Relaxed surfaces of MnCoGa (P-3m1)

Miller indices refer to the conventional cell with roughly a = 4.1 Å, c = 5.1 Å. A slab's termination, or an adsorbate's site, needn't be the most stable one. Unless it was free, the lattice is the bulk crystal's, which may come from another functional.

A (0001) slab (16 Co, 16 Ga and 16 Mn atoms, net moment 1.7 μB), relaxed in r2SCAN:
48
Lattice="4.1183 0 0 0 7.1331 0 0 0 35.0746" pbc="T T F"
Mn 0 0.043 7.32
Ga 0 2.451 8.319
Ga 2.059 5.866 8.317
Co 2.059 1.105 8.831
Co 0 4.831 8.926
Mn 2.059 3.548 9.642
Mn 0 7.128 9.841
Co 0 2.39 10.773
Co 2.059 5.92 10.805
Ga 2.059 1.179 11.25
Ga 0 4.751 11.311
Mn 2.059 3.544 12.319
Mn 0 0.008 12.356
Ga 0 2.379 13.465
Ga 2.059 5.929 13.454
Co 2.059 1.181 13.918
Co 0 4.749 13.947
Mn 2.059 3.56 14.945
Mn 0 7.125 14.956
Co 0 2.374 15.94
Co 2.059 5.935 15.935
Ga 2.059 1.18 16.42
Ga 0 4.751 16.434
Mn 2.059 3.556 17.526
Mn 0 7.13 17.537
Ga 0 2.373 18.658
Ga 2.059 5.935 18.656
Co 2.059 1.18 19.113
Co 0 4.75 19.131
Mn 2.059 3.559 20.136
Mn 0 7.126 20.158
Co 0 2.381 21.132
Co 2.059 5.93 21.137
Ga 2.059 1.172 21.595
Ga 0 4.76 21.641
Mn 2.059 3.521 22.684
Mn 0 0.037 22.762
Ga 2.059 5.916 23.752
Ga 0 2.392 23.893
Co 2.059 1.17 24.196
Co 0 4.761 24.279
Mn 2.059 3.554 25.27
Mn 0 0.043 25.427
Co 2.059 5.929 26.117
Co 0 2.455 26.366
Ga 2.059 1.097 26.756
Ga 0 4.954 26.834
Mn 2.059 3.59 27.714

A (0001) slab (8 Co, 8 Ga and 8 Mn atoms, net moment 1.2 μB), relaxed in r2SCAN with the first 12 atoms held:
24
Lattice="4.1183 0 0 -2.0592 3.5666 0 0 0 33.9629" pbc="T T F"
Mn 0 0 12.339
Ga 0 2.378 13.465
Co 2.059 1.189 13.923
Mn 0 0 14.952
Co 0 2.378 15.947
Ga 2.059 1.189 16.426
Mn 0 0 17.537
Ga 0 2.378 18.663
Co 2.059 1.189 19.122
Mn 0 0 20.15
Co 0 2.378 21.145
Ga 2.059 1.189 21.624
Mn 0 0 7.181
Ga 0 2.378 8.324
Co 2.059 1.189 8.745
Mn 0 0 9.776
Co 0 2.378 10.768
Ga 2.059 1.189 11.242
Mn 0 0 22.762
Ga 0 2.378 23.843
Co 2.059 1.189 24.169
Mn 0 0 25.415
Co 0 2.378 26.257
Ga 2.059 1.189 26.711

A (01-12) slab (20 Co, 20 Ga and 20 Mn atoms), relaxed in r2SCAN:
60
Lattice="4.1183 0 0 0 17.653 0 0 0 23.0906" pbc="T T F"
Ga 2.059 0.088 7.064
Ga 2.059 8.915 7.064
Mn 2.059 2.875 7.321
Mn 0 7.333 7.311
Mn 2.059 11.701 7.321
Mn 0 16.159 7.311
Co 0 4.406 7.358
Ga 2.059 5.625 7.444
Co 0 13.232 7.358
Ga 2.059 14.452 7.444
Co 0 1.152 7.746
Co 0 9.978 7.746
Ga 0 2.962 9.286
Co 2.059 7.248 9.343
Ga 0 11.789 9.286
Co 2.059 16.075 9.343
Mn 2.059 1.315 9.423
Mn 0 5.748 9.434
Mn 2.059 10.142 9.423
Mn 0 14.575 9.434
Co 2.059 4.192 9.623
Co 2.059 13.019 9.623
Ga 0 8.485 9.697
Ga 0 17.312 9.697
Co 0 1.372 11.421
Ga 2.059 5.858 11.364
Co 0 10.198 11.421
Ga 2.059 14.685 11.364
Mn 2.059 8.657 11.532
Mn 2.059 17.484 11.532
Mn 0 4.235 11.573
Mn 0 13.062 11.573
Ga 2.059 2.626 11.722
Co 0 7.091 11.685
Ga 2.059 11.452 11.722
Co 0 15.918 11.685
Ga 0 8.783 13.429
Ga 0 17.61 13.429
Co 2.059 4.267 13.516
Co 2.059 13.093 13.516
Mn 0 2.704 13.639
Mn 0 11.53 13.639
Co 2.059 1.204 13.7
Mn 2.059 7.161 13.674
Co 2.059 10.031 13.7
Mn 2.059 15.988 13.674
Ga 0 5.552 13.808
Ga 0 14.379 13.808
Co 0 7.29 15.456
Co 0 16.116 15.456
Ga 2.059 2.827 15.557
Ga 2.059 11.654 15.557
Co 0 4.064 15.665
Mn 2.059 5.631 15.733
Co 0 12.89 15.665
Mn 2.059 14.458 15.733
Mn 0 1.126 15.81
Mn 0 9.953 15.81
Ga 2.059 8.363 16.09
Ga 2.059 17.19 16.09

A (10-12) slab (20 Co, 20 Ga and 20 Mn atoms), relaxed in r2SCAN:
60
Lattice="4.1183 0 0 0 17.653 0 0 0 23.8482" pbc="T T F"
Ga 0 1.046 7.334
Ga 0 9.873 7.334
Co 2.059 5.638 7.49
Co 2.059 14.464 7.49
Mn 2.059 2.875 7.675
Mn 0 7.236 7.697
Mn 2.059 11.702 7.675
Mn 0 16.063 7.697
Ga 0 4.548 7.774
Ga 0 13.375 7.774
Co 2.059 0.428 8.379
Co 2.059 9.255 8.379
Co 0 2.549 9.207
Co 0 11.376 9.207
Ga 2.059 7.078 9.416
Ga 2.059 15.905 9.416
Mn 2.059 4.45 9.766
Mn 2.059 13.277 9.766
Mn 0 0.002 9.857
Mn 0 8.828 9.857
Ga 2.059 1.868 10.327
Ga 2.059 10.695 10.327
Co 0 6.379 10.518
Co 0 15.206 10.518
Ga 0 4.141 11.397
Co 2.059 8.501 11.385
Ga 0 12.968 11.397
Co 2.059 17.327 11.385
Mn 0 1.546 11.893
Mn 2.059 5.96 11.949
Mn 0 10.373 11.893
Mn 2.059 14.787 11.949
Co 2.059 3.374 12.452
Ga 0 7.806 12.502
Co 2.059 12.2 12.452
Ga 0 16.633 12.502
Co 0 5.555 13.414
Co 0 14.382 13.414
Ga 2.059 1.202 13.529
Ga 2.059 10.028 13.529
Mn 0 3.047 14.033
Mn 0 11.874 14.033
Mn 2.059 7.403 14.135
Mn 2.059 16.229 14.135
Ga 2.059 4.764 14.45
Ga 2.059 13.591 14.45
Co 0 0.504 14.572
Co 0 9.331 14.572
Co 2.059 2.628 15.563
Co 2.059 11.455 15.563
Ga 0 7.301 15.92
Ga 0 16.127 15.92
Mn 0 4.635 16.142
Mn 0 13.462 16.142
Mn 2.059 0.212 16.193
Mn 2.059 9.039 16.193
Co 2.059 6.219 16.311
Co 2.059 15.045 16.311
Ga 0 1.934 16.57
Ga 0 10.76 16.57

A (11-20) slab (20 Co, 20 Ga and 20 Mn atoms), relaxed in r2SCAN:
60
Lattice="7.1331 0 0 0 10.3973 0 0 0 22.5166" pbc="T T F"
Ga 1.212 1.4 7.008
Ga 5.847 3.73 7.015
Ga 1.212 6.599 7.008
Ga 5.847 8.928 7.015
Co 5.954 1.019 7.149
Mn 3.516 2.568 7.087
Co 5.954 6.218 7.149
Mn 3.516 7.767 7.087
Mn 3.556 5.189 7.24
Mn 3.556 10.388 7.24
Co 1.141 4.067 7.25
Co 1.141 9.266 7.25
Mn 0.034 2.623 9.113
Mn 0.034 7.821 9.113
Mn 0.005 0.032 9.187
Co 2.375 1.009 9.205
Ga 4.774 1.532 9.186
Ga 2.403 3.713 9.239
Co 4.771 4.226 9.248
Mn 0.005 5.23 9.187
Co 2.375 6.208 9.205
Ga 4.774 6.73 9.186
Ga 2.403 8.911 9.239
Co 4.771 9.425 9.248
Mn 3.58 0.036 11.258
Co 5.953 1.012 11.258
Ga 1.182 1.548 11.258
Mn 3.617 2.611 11.258
Ga 6.012 3.722 11.258
Co 1.215 4.249 11.258
Mn 3.58 5.235 11.258
Co 5.953 6.21 11.258
Ga 1.182 6.747 11.258
Mn 3.617 7.81 11.258
Ga 6.012 8.921 11.258
Co 1.215 9.447 11.258
Mn 0.005 0.032 13.33
Co 2.375 1.009 13.312
Ga 4.774 1.532 13.331
Ga 2.403 3.713 13.278
Co 4.771 4.226 13.268
Mn 0.005 5.23 13.33
Co 2.375 6.208 13.312
Ga 4.774 6.73 13.331
Ga 2.403 8.911 13.278
Co 4.771 9.425 13.268
Mn 0.034 2.623 13.403
Mn 0.034 7.821 13.403
Co 1.141 4.067 15.266
Mn 3.556 5.189 15.276
Co 1.141 9.266 15.266
Mn 3.556 10.388 15.276
Co 5.954 1.019 15.368
Mn 3.516 2.568 15.43
Co 5.954 6.218 15.368
Mn 3.516 7.767 15.43
Ga 1.212 1.4 15.509
Ga 5.847 3.73 15.502
Ga 1.212 6.599 15.509
Ga 5.847 8.928 15.502
